Relaxed structures: C2/c Ta2O5(100) on F-43m BeS(110)

3 cells of Ta2O5(100) on 5 of BeS(110), with [010] along [001]; the film is strained by +4.0% and +0.6% in the plane and −1.4% along its normal. The learned potential PET-MAD placed the film on the substrate, for up to three pairs of terminations. DFT then relaxed up to 6 Å on each side of the interface, with the rest of the substrate held and the rest of the film rigid, and the same atoms of each slab alone.

The interface (55 Be, 90 O, 55 S and 36 Ta atoms), relaxed in r2SCAN+rVV10:
236
Lattice="0 4.8647 0 -17.1994 0 0 0 0 50.4" pbc="T T F"
S -15.482 3.59 7.134
S -12.042 3.59 7.134
S -8.602 3.59 7.134
S -5.162 3.59 7.134
S -1.722 3.59 7.134
Be -13.762 4.526 7.626
Be -10.322 4.526 7.626
Be -6.882 4.526 7.626
Be -3.442 4.526 7.626
Be -0.002 4.526 7.626
S -13.758 1.22 8.942
S -10.318 1.22 8.942
S -6.878 1.22 8.942
S -3.438 1.22 8.942
S 0.002 1.22 8.942
Be -15.477 2.434 8.885
Be -12.037 2.434 8.885
Be -8.598 2.434 8.885
Be -5.158 2.434 8.885
Be -1.718 2.434 8.885
S -15.479 3.641 10.64
S -12.039 3.641 10.64
S -8.599 3.641 10.64
S -5.159 3.641 10.64
S -1.72 3.641 10.64
Be -13.759 4.861 10.671
Be -10.319 4.861 10.671
Be -6.879 4.861 10.671
Be -3.439 4.861 10.671
Be 0.001 4.861 10.671
S -13.759 1.216 12.364
S -10.32 1.216 12.364
S -6.88 1.216 12.364
S -3.44 1.216 12.364
S 0 1.216 12.364
Be -15.479 2.432 12.364
Be -12.04 2.432 12.364
Be -8.6 2.432 12.364
Be -5.16 2.432 12.364
Be -1.72 2.432 12.364
Be -13.759 0 14.084
Be -10.32 0 14.084
Be -6.88 0 14.084
Be -3.44 0 14.084
Be 0 0 14.084
S -15.479 3.648 14.084
S -12.04 3.648 14.084
S -8.6 3.648 14.084
S -5.16 3.648 14.084
S -1.72 3.648 14.084
S -13.759 1.216 15.804
S -10.32 1.216 15.804
S -6.88 1.216 15.804
S -3.44 1.216 15.804
S 0 1.216 15.804
Be -15.479 2.432 15.804
Be -12.04 2.432 15.804
Be -8.6 2.432 15.804
Be -5.16 2.432 15.804
Be -1.72 2.432 15.804
Be -13.759 0 17.524
Be -10.32 0 17.524
Be -6.88 0 17.524
Be -3.44 0 17.524
Be 0 0 17.524
S -15.479 3.648 17.524
S -12.04 3.648 17.524
S -8.6 3.648 17.524
S -5.16 3.648 17.524
S -1.72 3.648 17.524
S -13.759 1.216 19.244
S -10.32 1.216 19.244
S -6.88 1.216 19.244
S -3.44 1.216 19.244
S 0 1.216 19.244
Be -15.479 2.432 19.244
Be -12.04 2.432 19.244
Be -8.6 2.432 19.244
Be -5.16 2.432 19.244
Be -1.72 2.432 19.244
S -12.042 3.629 20.937
S -15.464 3.658 20.917
S -8.609 3.66 20.94
Be -13.748 4.845 20.924
Be -10.334 4.842 20.933
Be -17.188 4.853 20.939
Be -6.878 0.009 20.986
Be -3.447 0.036 21.038
S -5.162 3.651 21.027
S -1.719 3.662 20.969
S -17.107 1.225 22.614
S -13.752 1.18 22.623
S -10.361 1.179 22.638
Be -15.412 2.414 22.577
Be -12.058 2.368 22.607
Be -8.69 2.409 22.606
S -6.964 1.247 22.705
Be -1.623 2.429 22.677
S -3.413 1.301 22.811
Be -5.227 2.488 22.841
Be -16.866 0.086 24.335
S -15.331 3.482 24.331
S -12.095 3.65 24.292
S -1.44 3.697 24.331
Be -13.783 0.01 24.377
Be -10.419 0.017 24.394
Be -7.306 0.059 24.39
S -8.836 3.475 24.355
Be -3.061 0.115 24.54
S -5.3 3.851 24.486
O -16.716 0.815 25.767
O -13.769 0.774 25.782
O -10.589 0.762 25.828
O -7.733 0.754 25.809
O -2.587 0.737 25.924
O -5.196 1.229 26.352
Ta -8.996 2.004 26.622
Ta -14.989 2.055 26.588
Ta -11.967 4.395 26.674
Ta -0.725 4.436 26.762
Ta -6.13 4.527 26.848
O -13.565 3.21 26.936
Ta -3.555 1.974 27.034
O -10.613 3.201 26.974
O -7.625 3.195 27.044
O -16.526 3.27 27.007
O -2.06 3.132 27.158
O -4.674 3.54 27.411
O -12.214 0.258 28.435
O -15.152 1.392 28.392
O -9.299 1.371 28.417
O -0.831 0.353 28.494
O -6.535 0.358 28.587
O -3.574 1.16 28.69
O -16.953 3.04 29.841
O -11.229 2.995 29.827
O -14.082 3.475 29.822
O -8.394 3.493 29.838
O -5.53 2.994 29.892
O -2.631 3.461 29.876
Ta -15.456 2.038 30.178
Ta -9.719 2.025 30.181
Ta -12.583 4.457 30.206
Ta -1.139 4.46 30.237
Ta -4.029 2.054 30.324
Ta -6.898 4.453 30.265
O -16.439 0.512 30.995
O -10.704 0.49 30.986
O -4.993 0.489 31.05
O -13.578 1.123 30.986
O -7.867 1.136 31.024
O -2.112 1.119 31.052
O -15.294 2.92 32.117
O -9.561 2.92 32.117
O -3.828 2.92 32.117
O -12.439 3.568 32.123
O -6.705 3.568 32.123
O -0.972 3.568 32.123
Ta -13.408 2.027 32.901
Ta -7.675 2.027 32.901
Ta -1.942 2.027 32.901
Ta -16.265 4.478 32.896
Ta -10.531 4.478 32.896
Ta -4.798 4.478 32.896
O -14.757 0.555 33.294
O -9.024 0.555 33.294
O -3.291 0.555 33.294
O -11.895 1.063 33.285
O -6.162 1.063 33.285
O -0.428 1.063 33.285
O -13.847 2.723 34.627
O -8.114 2.723 34.627
O -2.38 2.723 34.627
O -16.671 3.763 34.628
O -10.938 3.763 34.628
O -5.205 3.763 34.628
O -12.901 0.554 35.969
O -7.168 0.554 35.969
O -1.435 0.554 35.969
O -15.771 1.068 35.959
O -10.038 1.068 35.959
O -4.304 1.068 35.959
Ta -14.262 2.006 36.354
Ta -8.529 2.006 36.354
Ta -2.796 2.006 36.354
Ta -17.118 4.46 36.351
Ta -11.385 4.46 36.351
Ta -5.652 4.46 36.351
O -12.35 2.915 37.131
O -6.617 2.915 37.131
O -0.884 2.915 37.131
O -15.229 3.564 37.136
O -9.496 3.564 37.136
O -3.763 3.564 37.136
O -16.943 0.488 38.229
O -11.21 0.488 38.229
O -5.477 0.488 38.229
O -14.088 1.136 38.235
O -8.354 1.136 38.235
O -2.621 1.136 38.235
Ta -12.176 2.041 39.007
Ta -6.443 2.041 39.007
Ta -0.71 2.041 39.007
Ta -15.045 4.443 39.01
Ta -9.312 4.443 39.01
Ta -3.579 4.443 39.01
O -16.413 3.001 39.413
O -10.68 3.001 39.413
O -4.947 3.001 39.413
O -13.545 3.483 39.404
O -7.812 3.483 39.404
O -2.079 3.483 39.404
O -12.548 1.35 40.747
O -6.815 1.35 40.747
O -1.082 1.35 40.747
O -15.413 0.264 40.752
O -9.68 0.264 40.752
O -3.946 0.264 40.752
Ta -12.585 1.91 42.547
Ta -6.852 1.91 42.547
Ta -1.119 1.91 42.547
O -14.054 3.211 42.537
O -8.321 3.211 42.537
O -2.588 3.211 42.537
O -16.922 3.26 42.538
O -11.188 3.26 42.538
O -5.455 3.26 42.538
Ta -15.451 4.568 42.55
Ta -9.718 4.568 42.55
Ta -3.985 4.568 42.55
O -16.88 0.821 43.289
O -14.012 0.784 43.292
O -11.146 0.821 43.289
O -8.279 0.784 43.292
O -5.413 0.821 43.289
O -2.546 0.784 43.292

The strained slab of C2/c Ta2O5(100) alone (90 O and 36 Ta atoms), relaxed in r2SCAN+rVV10:
126
Lattice="0 4.8647 0 -17.1994 0 0 0 0 30.72" pbc="T T F"
O -16.537 0.825 6.697
O -13.669 0.773 6.697
O -10.804 0.825 6.697
O -7.936 0.773 6.697
O -5.071 0.825 6.697
O -2.203 0.773 6.697
Ta -15.076 1.897 7.433
Ta -9.343 1.897 7.433
Ta -3.61 1.897 7.433
Ta -12.209 4.559 7.436
Ta -6.476 4.559 7.436
Ta -0.743 4.559 7.436
O -13.624 3.208 7.481
O -7.891 3.208 7.481
O -2.158 3.208 7.481
O -16.491 3.254 7.483
O -10.758 3.254 7.483
O -5.024 3.254 7.483
O -12.254 0.264 9.234
O -6.521 0.264 9.234
O -0.788 0.264 9.234
O -15.12 1.327 9.229
O -9.387 1.327 9.229
O -3.654 1.327 9.229
O -16.967 2.992 10.586
O -11.234 2.992 10.586
O -5.5 2.992 10.586
O -14.099 3.46 10.58
O -8.366 3.46 10.58
O -2.632 3.46 10.581
Ta -15.464 2.022 10.97
Ta -9.731 2.022 10.97
Ta -3.998 2.022 10.97
Ta -12.6 4.432 10.973
Ta -6.867 4.432 10.973
Ta -1.134 4.432 10.973
O -16.443 0.476 11.75
O -10.71 0.476 11.75
O -4.977 0.476 11.75
O -13.582 1.109 11.753
O -7.849 1.109 11.753
O -2.115 1.109 11.753
O -15.293 2.901 12.852
O -9.56 2.901 12.852
O -3.827 2.901 12.852
O -12.437 3.549 12.858
O -6.704 3.549 12.858
O -0.971 3.549 12.858
Ta -13.407 2.007 13.636
Ta -7.673 2.007 13.636
Ta -1.94 2.007 13.636
Ta -16.263 4.458 13.632
Ta -10.53 4.458 13.632
Ta -4.797 4.458 13.632
O -14.756 0.535 14.029
O -9.023 0.535 14.029
O -3.289 0.535 14.029
O -11.893 1.044 14.021
O -6.16 1.044 14.021
O -0.427 1.044 14.021
O -13.845 2.704 15.362
O -8.112 2.704 15.362
O -2.379 2.704 15.362
O -16.67 3.744 15.363
O -10.937 3.744 15.363
O -5.204 3.744 15.363
O -12.9 0.534 16.704
O -7.167 0.534 16.704
O -1.434 0.534 16.704
O -15.77 1.048 16.694
O -10.036 1.048 16.694
O -4.303 1.048 16.694
Ta -14.261 1.987 17.09
Ta -8.528 1.987 17.09
Ta -2.795 1.987 17.09
Ta -17.116 4.441 17.086
Ta -11.383 4.441 17.086
Ta -5.65 4.441 17.086
O -12.349 2.895 17.866
O -6.615 2.895 17.866
O -0.882 2.895 17.866
O -15.228 3.544 17.871
O -9.495 3.544 17.871
O -3.761 3.544 17.871
O -16.942 0.468 18.964
O -11.209 0.468 18.964
O -5.476 0.468 18.964
O -14.086 1.117 18.97
O -8.353 1.117 18.97
O -2.62 1.117 18.97
Ta -12.175 2.022 19.742
Ta -6.442 2.022 19.742
Ta -0.708 2.022 19.742
Ta -15.044 4.424 19.745
Ta -9.31 4.424 19.745
Ta -3.577 4.424 19.745
O -16.412 2.982 20.148
O -10.679 2.982 20.148
O -4.946 2.982 20.148
O -13.544 3.463 20.139
O -7.81 3.463 20.139
O -2.077 3.463 20.139
O -15.411 0.244 21.487
O -9.678 0.244 21.487
O -3.945 0.244 21.487
O -12.546 1.33 21.482
O -6.813 1.33 21.482
O -1.08 1.33 21.482
Ta -12.584 1.89 23.282
Ta -6.851 1.89 23.282
Ta -1.118 1.89 23.282
O -16.92 3.24 23.273
O -14.053 3.192 23.273
O -11.187 3.24 23.273
O -8.32 3.192 23.273
O -5.454 3.24 23.273
O -2.587 3.192 23.273
Ta -15.45 4.548 23.286
Ta -9.717 4.548 23.286
Ta -3.983 4.548 23.286
O -16.878 0.801 24.024
O -14.011 0.764 24.027
O -11.145 0.801 24.024
O -8.278 0.764 24.027
O -5.412 0.801 24.024
O -2.545 0.764 24.027
